Relaxed structures from a DFT study of Si on Al's site in Al7BN8 (Cm)

They can include metastable forms and reference structures, such as a clean host or a free molecule. Learned potentials proposed many of the starting structures, and made any amorphous part.

A periodic cell (Al41B6N48Si, atomic moments summing to 0.4 μB), relaxed in r2SCAN:
96
Lattice="9.7657 0 0.0055 4.8829 -9.1373 0.0027 -0.0177 0 -10.5579" pbc="T T T"
Al 0.015 -0.011 -10.551
Al 5.006 -6.089 -10.535
N 12.888 -6.082 -10.521
Al 9.908 -3.056 -10.539
Al 4.823 -3.046 -10.519
N 8.019 -3.043 -10.527
N 3.223 -0.021 -10.533
Si 4.987 0.001 -10.535
N 10.352 -7.68 -9.684
N 5.488 -1.438 -9.696
N 5.502 -7.646 -9.639
Al 7.375 -7.645 -9.633
Al 12.278 -7.59 -9.644
Al 2.522 -4.555 -9.612
N 10.383 -4.615 -9.633
N 5.506 -4.545 -9.644
Al 7.379 -4.536 -9.636
Al 2.535 -1.575 -9.6
Al 7.399 -1.545 -9.645
N 10.407 -1.505 -9.637
Al 4.939 -7.59 -7.854
Al 4.895 -4.533 -7.876
Al 4.884 -1.553 -7.875
Al 9.857 -1.527 -7.852
N 7.909 -7.699 -7.805
Al 9.813 -7.657 -7.844
N 12.785 -7.535 -7.806
Al 9.85 -4.567 -7.849
N 7.93 -4.433 -7.794
N 7.928 -1.655 -7.809
N 2.993 -4.817 -7.75
N 2.991 -1.268 -7.746
Al 2.543 -3.049 -7.073
N 5.681 -9.109 -7.006
B 7.319 -9.102 -6.98
N 5.522 -6.062 -7.007
Al 7.365 -6.064 -6.98
N 10.564 -6.134 -7.019
B 12.207 -6.13 -6.989
B 7.348 -3.051 -7.005
N 5.729 -3.035 -7.015
N 10.447 -3.047 -7.005
N 5.523 -0.036 -7.004
Al 7.368 -0.029 -6.98
N 7.852 -9.111 -5.381
N 12.733 -6.124 -5.383
N 7.874 -3.044 -5.392
Al 4.996 -9.13 -5.257
Al 4.868 -6.086 -5.285
Al 9.886 -6.108 -5.257
N 3.139 -3.044 -5.299
Al 5.016 -3.042 -5.264
Al 9.774 -3.047 -5.291
Al 4.867 -0.009 -5.279
N 8.008 -6.089 -5.249
N 8.003 -0.009 -5.249
Al 7.362 -7.574 -4.359
N 5.495 -4.589 -4.357
Al 7.376 -4.594 -4.367
N 10.378 -4.553 -4.371
Al 2.496 -4.542 -4.407
Al 2.489 -1.555 -4.405
Al 7.378 -1.498 -4.358
N 10.371 -1.544 -4.361
N 10.371 -7.657 -4.335
Al 12.254 -7.661 -4.35
N 5.481 -7.583 -4.348
N 5.496 -1.494 -4.336
Al 4.958 -7.628 -2.569
Al 9.822 -7.594 -2.57
Al 4.954 -4.554 -2.578
Al 9.836 -4.581 -2.593
N 3.036 -4.457 -2.563
N 3.031 -1.649 -2.56
Al 4.937 -1.556 -2.57
Al 9.843 -1.513 -2.58
N 12.794 -7.764 -2.491
N 7.915 -7.487 -2.508
N 7.918 -4.696 -2.517
N 7.913 -1.383 -2.499
B 2.45 -3.053 -1.766
N 10.574 -3.051 -1.758
N 5.707 -6.091 -1.734
B 7.34 -6.097 -1.716
N 10.431 -6.092 -1.718
Al 12.274 -6.081 -1.697
Al 7.38 -3.05 -1.689
N 5.537 -3.046 -1.687
N 0.683 -0.004 -1.71
Al 2.519 -0.018 -1.718
B 7.395 -0.002 -1.685
N 5.65 0.001 -1.635
N 2.96 -3.051 -0.239
N 7.88 -6.103 -0.115
N 7.903 0 -0.121
Al 9.774 -6.089 -0.008

A periodic cell (Al41B6N48Si, charge -1), relaxed in r2SCAN:
96
Lattice="9.7657 0 0.0055 4.8829 -9.1373 0.0027 -0.0177 0 -10.5579" pbc="T T T"
Al 4.879 -3.064 -10.553
N 7.991 -9.086 -10.51
Al 9.871 -9.134 -10.524
Al 5.028 -6.088 -10.541
Al 9.684 -6.094 -10.49
N 12.907 -6.1 -10.522
N 7.997 -3.098 -10.516
Al 9.873 -3.053 -10.532
Al -0.008 -0.001 -10.542
Al 12.27 -7.606 -9.654
N 10.411 -7.611 -9.637
Al 7.462 -7.508 -9.552
Al 7.429 -4.674 -9.57
Al 2.488 -4.604 -9.637
N 5.501 -4.556 -9.636
N 10.391 -4.574 -9.639
N 5.469 -1.554 -9.638
Al 7.354 -1.59 -9.642
Al 2.48 -1.466 -9.64
N 10.359 -1.498 -9.631
N 5.483 -7.635 -9.542
Si 4.959 -7.627 -7.869
Al 9.75 -7.552 -7.887
Al 4.982 -4.574 -7.866
Al 9.721 -4.622 -7.888
Al 9.783 -1.561 -7.865
Al 4.924 -1.488 -7.854
N 12.936 -7.547 -7.826
N 3.052 -4.708 -7.775
N 7.879 -1.605 -7.797
N 3.004 -1.454 -7.791
N 7.873 -7.958 -7.698
N 7.828 -4.245 -7.691
Al 7.474 -6.109 -7.196
N 5.602 -9.098 -7.05
N 5.533 -6.191 -7.072
N 10.41 -9.091 -7.01
Al 12.25 -9.124 -6.981
N 10.648 -6.084 -6.993
Al 2.461 -3.072 -6.975
N 10.383 -3.072 -7.002
N 5.649 -3.015 -6.998
B 7.305 -2.983 -6.974
B 2.479 -0.063 -6.984
B 12.22 -5.996 -6.939
N 8 -6.095 -5.352
N 12.766 -6.08 -5.393
N 7.838 -2.997 -5.362
N 2.956 -0.047 -5.387
Al 9.749 -9.13 -5.29
Al 4.899 -6.107 -5.306
Al 9.873 -6.088 -5.27
Al 4.975 -3.031 -5.255
Al 9.733 -3.05 -5.277
Al 0.084 -0.001 -5.259
N 12.864 -9.126 -5.241
N 3.099 -3.053 -5.24
N 5.483 -7.597 -4.381
Al 7.368 -7.586 -4.434
N 10.362 -7.629 -4.355
Al 12.238 -7.635 -4.363
N 5.483 -4.599 -4.396
Al 7.372 -4.6 -4.435
Al 2.479 -4.54 -4.352
N 10.367 -4.549 -4.352
N 10.356 -1.543 -4.357
Al 2.472 -1.563 -4.345
N 5.468 -1.488 -4.347
Al 7.351 -1.478 -4.341
Al 4.937 -7.626 -2.6
Al 9.823 -7.595 -2.571
N 7.909 -7.509 -2.6
N 7.902 -4.689 -2.597
Al 4.946 -4.566 -2.602
Al 9.817 -4.588 -2.571
Al 4.94 -1.534 -2.568
Al 9.826 -1.504 -2.567
N 12.787 -7.739 -2.522
N 3.028 -4.445 -2.517
N 3.021 -1.647 -2.5
N 7.907 -1.398 -2.501
N 5.672 -6.102 -1.773
B 7.333 -6.101 -1.8
N 5.535 -9.119 -1.704
Al 7.381 -9.105 -1.688
N 10.409 -6.09 -1.683
Al 12.251 -6.093 -1.682
N 5.538 -3.058 -1.726
Al 7.383 -3.082 -1.693
B 2.449 -3.035 -1.704
N 10.578 -3.04 -1.736
N 5.696 -0.003 -1.731
B 7.335 -0.018 -1.711
N 7.821 -6.103 -0.327
N 2.99 -3.038 -0.116
N 7.878 -0.021 -0.125

A periodic cell (Al104B15N120Si, charge +1), relaxed in r2SCAN:
240
Lattice="9.7746 -9.1373 5.2844 -9.7746 -9.1373 -5.2844 4.8652 -9.1373 -10.5552" pbc="T T T"
Si -4.8 -16.838 -13.204
Al 0.063 -22.863 -13.135
Al 0.069 -19.793 -13.139
N -1.854 -19.667 -13.079
N -1.831 -16.891 -13.082
Al 0.086 -16.768 -13.136
Al 0.049 -13.7 -13.135
N -4.289 -15.367 -12.36
N 0.812 -21.328 -12.291
B -2.397 -18.268 -12.293
N 0.654 -18.283 -12.272
Al -2.396 -15.261 -12.281
N 0.807 -15.23 -12.294
N 2.964 -21.335 -10.659
N -1.919 -18.273 -10.693
N 2.967 -15.236 -10.681
N -1.92 -12.185 -10.682
Al 4.863 -21.323 -10.551
Al -0.013 -18.276 -10.559
Al -4.909 -15.241 -10.585
N -1.781 -15.233 -10.553
Al 4.867 -15.232 -10.551
Al -0.016 -12.184 -10.556
N 3.138 -24.388 -10.511
Al 0.121 -21.321 -10.537
N 3.125 -18.278 -10.533
Al 0.11 -15.231 -10.54
N 3.124 -12.2 -10.543
N -4.296 -16.721 -9.658
Al -2.405 -16.721 -9.651
N -4.289 -13.747 -9.67
Al -2.399 -13.739 -9.653
Al 2.489 -10.712 -9.652
N 5.539 -25.922 -9.581
Al 2.473 -22.894 -9.635
N 5.47 -22.827 -9.619
N 0.602 -19.772 -9.635
Al 2.484 -19.765 -9.645
N 5.485 -19.829 -9.633
N 0.597 -16.777 -9.64
Al 2.483 -16.786 -9.645
N 5.487 -16.729 -9.632
N 0.596 -13.686 -9.64
Al 2.482 -13.686 -9.645
N 5.49 -13.734 -9.632
N 0.609 -10.688 -9.637
N 5.488 -10.637 -9.633
N 3.287 -7.897 -8.014
Al 4.943 -22.879 -7.851
Al 0.056 -19.79 -7.859
Al 4.958 -19.789 -7.855
Al 9.825 -19.812 -7.854
Al 4.953 -16.767 -7.853
Al 0.062 -16.737 -7.86
Al 9.837 -16.744 -7.852
Al -4.806 -13.697 -7.869
Al 0.062 -13.722 -7.859
Al 4.951 -13.701 -7.853
Al -4.806 -10.668 -7.859
Al 4.931 -10.691 -7.869
Al 0.079 -10.647 -7.856
N 7.893 -22.739 -7.792
N 7.904 -19.934 -7.794
N 3.039 -19.657 -7.802
N 3.033 -16.882 -7.798
N -1.858 -16.626 -7.811
N 7.919 -16.629 -7.795
N -1.858 -13.833 -7.81
N 7.92 -13.834 -7.795
N 3.033 -13.61 -7.801
N 3.025 -10.88 -7.794
N -6.726 -10.78 -7.797
N -1.838 -10.53 -7.799
N 3.003 -22.95 -7.729
N 5.708 -9.089 -7.061
N 5.688 -21.351 -7.009
N 0.647 -21.297 -6.986
B 7.326 -21.329 -6.99
N 10.411 -21.325 -6.991
Al 2.482 -21.243 -6.956
N 0.818 -18.267 -7.013
B 2.451 -18.257 -6.998
N 5.543 -18.281 -6.988
Al 7.384 -18.276 -6.974
N 10.581 -18.281 -7.012
N -4.069 -15.23 -7.025
B -2.438 -15.228 -7.004
N 0.65 -15.231 -6.993
Al 2.492 -15.24 -6.978
N 5.706 -15.232 -7.009
B 7.335 -15.233 -6.993
N 10.428 -15.235 -6.979
B -7.313 -12.175 -6.988
N -4.222 -12.185 -7.003
Al -2.38 -12.182 -6.983
N 0.813 -12.193 -7.015
B 2.452 -12.214 -7.008
N 5.543 -12.179 -6.992
Al 7.384 -12.185 -6.979
Al 2.53 -9.231 -7.006
N -4.05 -9.132 -7.021
B -2.418 -9.136 -6.997
N 0.688 -9.126 -6.997
N 12.75 -18.312 -5.455
N 2.982 -18.265 -5.397
N -1.91 -15.23 -5.406
N 7.871 -15.231 -5.391
N -6.784 -12.183 -5.398
N 2.975 -12.193 -5.395
N -1.896 -9.137 -5.401
N 2.951 -6.024 -5.412
Al 0.123 -18.268 -5.256
Al 4.883 -18.27 -5.272
Al -0.01 -15.229 -5.277
N 3.135 -15.231 -5.253
Al 5.011 -15.23 -5.253
Al 9.769 -15.237 -5.264
Al -4.882 -12.188 -5.283
N -1.747 -12.188 -5.256
Al 0.131 -12.19 -5.256
Al 4.872 -12.188 -5.279
N 8.02 -12.184 -5.253
N -6.62 -9.146 -5.263
Al -4.74 -9.144 -5.264
Al 0.003 -9.139 -5.283
N 3.133 -9.133 -5.266
Al 5.004 -9.132 -5.265
N 3.127 -21.297 -5.239
Al 5.007 -21.313 -5.249
N 8.027 -18.27 -5.248
Al 9.904 -18.274 -5.247
Al 0.095 -6.075 -5.218
N 0.614 -19.811 -4.351
Al 2.494 -19.803 -4.351
N 5.503 -19.771 -4.354
Al 7.386 -19.761 -4.36
Al -2.391 -16.783 -4.371
N 5.506 -16.776 -4.351
Al 7.387 -16.781 -4.356
Al 12.296 -16.794 -4.401
N 0.613 -16.723 -4.355
Al 2.494 -16.715 -4.362
N -4.268 -13.685 -4.359
Al -2.387 -13.678 -4.365
N 0.612 -13.737 -4.351
Al 2.493 -13.743 -4.362
N 5.496 -13.679 -4.357
Al 7.373 -13.675 -4.369
N -4.262 -10.69 -4.362
Al -2.38 -10.697 -4.366
N 5.494 -10.678 -4.374
Al 7.376 -10.693 -4.37
Al -7.266 -10.631 -4.37
N 0.615 -10.635 -4.36
Al 2.496 -10.633 -4.368
Al -7.209 -7.649 -4.374
N -4.27 -7.59 -4.366
Al -2.388 -7.584 -4.37
N 0.606 -7.631 -4.362
Al 2.476 -7.646 -4.381
N 10.417 -16.726 -4.335
N 10.377 -13.733 -4.34
N 0.606 -4.525 -4.343
Al 2.482 -4.48 -4.311
Al 0.074 -16.766 -2.581
Al 4.963 -16.739 -2.577
Al 9.881 -16.747 -2.562
Al 0.077 -13.701 -2.574
Al 4.956 -13.716 -2.579
Al 9.809 -13.65 -2.58
Al 0.079 -10.678 -2.579
Al 4.956 -10.645 -2.586
Al 0.074 -7.604 -2.575
Al 4.951 -7.622 -2.584
Al 0.066 -4.574 -2.563
N -1.84 -16.88 -2.528
N 7.958 -16.86 -2.511
N 3.045 -16.626 -2.517
N 3.039 -13.836 -2.516
N -1.84 -13.59 -2.514
N 7.914 -13.573 -2.519
N -1.837 -10.795 -2.518
N 7.916 -10.779 -2.523
N 3.04 -10.535 -2.525
N 3.035 -7.731 -2.539
N -1.843 -7.493 -2.526
N -1.847 -4.698 -2.524
N 3.05 -4.437 -2.504
N 0.671 -18.269 -1.705
Al 2.511 -18.272 -1.701
Al -2.372 -15.239 -1.696
N 0.829 -15.239 -1.722
B 2.462 -15.231 -1.718
N 5.547 -15.226 -1.715
Al 7.384 -15.223 -1.701
N 10.617 -15.157 -1.69
B -2.425 -12.194 -1.718
N 0.663 -12.189 -1.709
Al 2.504 -12.185 -1.704
N 5.702 -12.178 -1.739
B 7.329 -12.175 -1.717
Al -2.371 -9.144 -1.705
N 0.824 -9.139 -1.739
B 2.452 -9.14 -1.723
N 5.54 -9.133 -1.722
Al 7.38 -9.132 -1.702
B -2.426 -6.093 -1.719
N 0.662 -6.09 -1.715
Al 2.503 -6.092 -1.698
Al -2.386 -3.05 -1.71
N 0.831 -3.04 -1.731
B 12.096 -14.842 -1.501
N 2.99 -15.227 -0.117
N 7.86 -12.18 -0.122
N 2.981 -9.136 -0.126
Al 0.147 -15.235 0.031
Al 4.892 -15.224 0.001
N 8.012 -15.221 0.029
N 3.134 -12.186 0.025
Al 5.011 -12.18 0.021
Al 9.755 -12.165 0.017
Al 0.137 -9.14 0.024
Al 4.881 -9.135 -0.002
N 8.021 -9.136 0.021
N 3.143 -6.094 0.024
Al 5.021 -6.093 0.023
Al 0.135 -3.053 0.023
Al 0.002 -0.015 0.002
Al 2.498 -13.674 0.914
N 5.494 -13.727 0.926
Al 7.373 -13.73 0.92
Al 2.501 -10.692 0.911
N 5.495 -10.633 0.921
Al 7.376 -10.626 0.908
Al 2.503 -7.583 0.916
N 5.503 -7.641 0.922
Al 2.506 -4.605 0.916
Al 9.848 -10.644 2.71
N 7.931 -10.548 2.743
B 7.353 -9.159 3.547

A periodic cell (Al104B15N120Si, charge -1), relaxed in r2SCAN:
240
Lattice="9.7746 -9.1373 5.2844 -9.7746 -9.1373 -5.2844 4.8652 -9.1373 -10.5552" pbc="T T T"
Si -4.997 -16.941 -13.215
Al 0.049 -22.858 -13.141
N -1.834 -19.665 -13.083
N -1.811 -16.89 -13.084
Al 0.044 -13.71 -13.14
N -4.31 -15.393 -12.368
N 0.814 -21.326 -12.302
N 0.665 -18.284 -12.275
B -2.393 -18.248 -12.282
Al -2.439 -15.286 -12.291
N 0.816 -15.234 -12.301
N 2.97 -21.331 -10.685
N -1.883 -18.277 -10.672
N 2.972 -15.234 -10.688
N -1.914 -12.194 -10.688
Al 0.005 -18.281 -10.557
Al -4.917 -15.262 -10.6
N -1.778 -15.242 -10.565
Al 0.108 -15.237 -10.55
Al -0.009 -12.186 -10.559
N 3.123 -24.392 -10.526
Al 0.117 -21.325 -10.547
N 3.128 -18.281 -10.539
N 3.119 -12.178 -10.531
Al 4.803 -9.148 -10.462
Al -2.398 -16.729 -9.656
N -4.283 -13.758 -9.678
Al -2.401 -13.75 -9.666
N 5.495 -25.889 -9.566
Al 2.483 -22.887 -9.643
N 5.483 -22.823 -9.641
N 0.613 -19.782 -9.639
Al 2.493 -19.774 -9.648
N 5.483 -19.832 -9.641
N 0.608 -16.777 -9.64
Al 2.49 -16.786 -9.65
N -4.278 -16.732 -9.649
N 5.483 -16.732 -9.642
N 0.594 -13.694 -9.645
Al 2.482 -13.679 -9.646
N 5.485 -13.738 -9.64
N 0.61 -10.694 -9.647
Al 2.508 -10.664 -9.613
N 5.506 -10.661 -9.644
Al 4.931 -22.909 -7.87
Al 0.063 -19.808 -7.863
Al 4.955 -19.806 -7.859
Al 9.821 -19.82 -7.864
Al 0.063 -16.751 -7.863
Al 4.954 -16.766 -7.858
Al 9.823 -16.744 -7.865
Al -4.811 -13.704 -7.884
Al 0.056 -13.744 -7.863
Al 4.938 -13.668 -7.861
Al -4.813 -10.674 -7.865
Al 0.105 -10.659 -7.86
Al 4.833 -10.555 -7.902
N 3.025 -22.904 -7.8
N 7.891 -22.751 -7.799
N 7.903 -19.94 -7.807
N 3.036 -19.663 -7.801
N 3.034 -16.894 -7.802
N -1.855 -16.634 -7.814
N 7.907 -16.628 -7.808
N -1.861 -13.85 -7.818
N 7.906 -13.822 -7.8
N 3.024 -13.647 -7.808
N 2.949 -10.97 -7.751
N -6.734 -10.779 -7.798
N -1.831 -10.539 -7.803
N 3.003 -7.277 -7.729
Al 2.61 -9.145 -7.134
N 5.694 -21.364 -7.02
N 0.649 -21.309 -6.99
Al 2.492 -21.291 -6.977
B 7.322 -21.345 -6.997
N 10.408 -21.332 -6.999
N 0.817 -18.279 -7.017
B 2.456 -18.277 -7.007
N 5.54 -18.287 -6.997
Al 7.383 -18.282 -6.984
N 10.558 -18.282 -7.038
N 0.649 -15.251 -6.991
Al 2.492 -15.257 -6.981
N -4.072 -15.237 -7.03
B -2.439 -15.234 -7.012
N 5.699 -15.221 -7.019
B 7.326 -15.222 -7
N 10.413 -15.234 -6.995
B -7.314 -12.183 -6.996
N -4.219 -12.193 -7.014
Al -2.374 -12.191 -6.993
N 0.779 -12.23 -7.011
B 2.425 -12.234 -7.009
Al 7.348 -12.156 -6.995
N 5.508 -12.122 -7.028
N -4.055 -9.143 -7.022
B -2.416 -9.142 -7.007
N 0.718 -9.134 -7.03
N 5.781 -9.078 -7.014
N 12.699 -18.287 -5.496
N 2.98 -18.279 -5.399
N -1.911 -15.236 -5.413
N 7.866 -15.231 -5.401
N -6.776 -12.186 -5.407
N 2.965 -12.222 -5.384
N -1.879 -9.143 -5.417
N 2.965 -6.055 -5.376
Al 5.006 -21.329 -5.261
Al 0.122 -18.279 -5.258
Al 4.881 -18.282 -5.277
N 8.026 -18.279 -5.26
Al 9.912 -18.281 -5.26
Al -0.01 -15.245 -5.275
N 3.129 -15.249 -5.252
Al 5.008 -15.233 -5.261
Al 9.77 -15.24 -5.271
Al -4.879 -12.189 -5.292
N -1.753 -12.199 -5.258
Al 0.125 -12.204 -5.259
Al 4.864 -12.179 -5.307
N 8.014 -12.183 -5.27
N -6.63 -9.139 -5.25
Al -4.752 -9.144 -5.265
Al 0.033 -9.141 -5.32
N 3.148 -9.141 -5.32
Al 5.021 -9.135 -5.275
Al 0.126 -6.082 -5.262
N 3.129 -21.307 -5.249
Al 2.49 -19.823 -4.356
N 5.506 -19.781 -4.36
Al 7.394 -19.77 -4.365
Al -2.398 -16.787 -4.381
N 5.503 -16.782 -4.361
Al 7.389 -16.788 -4.367
Al 2.491 -16.732 -4.358
N 10.398 -16.733 -4.354
Al 2.489 -13.757 -4.363
N -4.272 -13.688 -4.365
Al -2.392 -13.686 -4.367
N 5.492 -13.677 -4.373
Al 7.373 -13.672 -4.38
N 10.376 -13.732 -4.356
N -4.254 -10.691 -4.371
Al -2.373 -10.696 -4.381
N 5.499 -10.685 -4.376
Al 7.38 -10.694 -4.377
Al -7.274 -10.635 -4.364
N 0.617 -10.642 -4.381
Al 2.501 -10.633 -4.416
Al -7.257 -7.652 -4.351
Al 2.499 -7.654 -4.413
N -4.252 -7.597 -4.372
Al -2.37 -7.59 -4.383
N 0.617 -7.641 -4.379
N 0.606 -4.535 -4.355
Al 2.49 -4.522 -4.354
N 0.608 -19.817 -4.344
Al 12.295 -16.781 -4.329
N 0.609 -16.74 -4.346
N 0.604 -13.752 -4.349
N -1.854 -16.875 -2.551
Al 0.062 -16.781 -2.564
Al 9.868 -16.758 -2.575
Al 4.963 -16.748 -2.581
Al 0.072 -13.712 -2.573
Al 4.958 -13.723 -2.592
Al 9.83 -13.678 -2.578
Al -4.794 -10.654 -2.591
Al 0.085 -10.68 -2.6
Al 4.954 -10.65 -2.599
Al -4.775 -7.633 -2.589
Al 0.086 -7.607 -2.598
Al 4.951 -7.632 -2.593
Al 0.073 -4.577 -2.578
N 7.94 -16.877 -2.522
N 3.042 -16.64 -2.514
N 3.038 -13.85 -2.52
N -1.843 -13.595 -2.519
N 7.914 -13.573 -2.531
N -1.832 -10.793 -2.533
N 7.92 -10.788 -2.529
N 3.036 -10.54 -2.547
N 3.034 -7.748 -2.546
N -1.832 -7.496 -2.534
N -1.844 -4.695 -2.523
N 3.045 -4.438 -2.52
N 0.64 -18.271 -1.658
Al 2.483 -18.278 -1.681
Al -2.385 -15.248 -1.701
N 0.825 -15.246 -1.72
B 2.46 -15.243 -1.713
N 5.551 -15.232 -1.723
Al 7.395 -15.23 -1.709
N 10.569 -15.192 -1.73
B 12.215 -15.148 -1.706
B -2.423 -12.196 -1.725
N 0.663 -12.191 -1.725
Al 2.504 -12.191 -1.719
N 5.7 -12.185 -1.746
B 7.334 -12.187 -1.727
Al -2.363 -9.145 -1.714
N 0.824 -9.145 -1.749
B 2.454 -9.144 -1.741
N 5.54 -9.142 -1.726
Al 7.381 -9.142 -1.713
B -2.421 -6.091 -1.725
N 0.664 -6.095 -1.725
Al 2.506 -6.096 -1.718
Al -2.387 -3.044 -1.702
N 0.828 -3.047 -1.734
N 2.993 -15.243 -0.119
N 7.861 -12.185 -0.127
N 2.979 -9.145 -0.133
Al 0.129 -15.234 0.035
Al 4.893 -15.237 -0.004
N 8.022 -15.225 0.022
Al 0.002 -12.191 -0.007
N 3.135 -12.194 0.013
Al 5.013 -12.191 0.013
Al 9.763 -12.176 0.011
Al 0.139 -9.144 0.014
Al 4.878 -9.143 -0.009
N 8.017 -9.142 0.013
Al 0.005 -6.093 -0.005
N 3.136 -6.095 0.013
Al 5.013 -6.094 0.013
Al 0.132 -3.049 0.025
Al 2.497 -13.687 0.905
N 5.497 -13.736 0.92
Al 7.381 -13.739 0.916
Al 2.498 -10.702 0.903
N 5.493 -10.641 0.91
Al 7.377 -10.634 0.904
Al 2.499 -7.586 0.903
N 5.494 -7.644 0.909
Al 2.499 -4.601 0.908
N 7.921 -10.552 2.734
Al 9.84 -10.64 2.727
B 7.335 -9.148 3.539
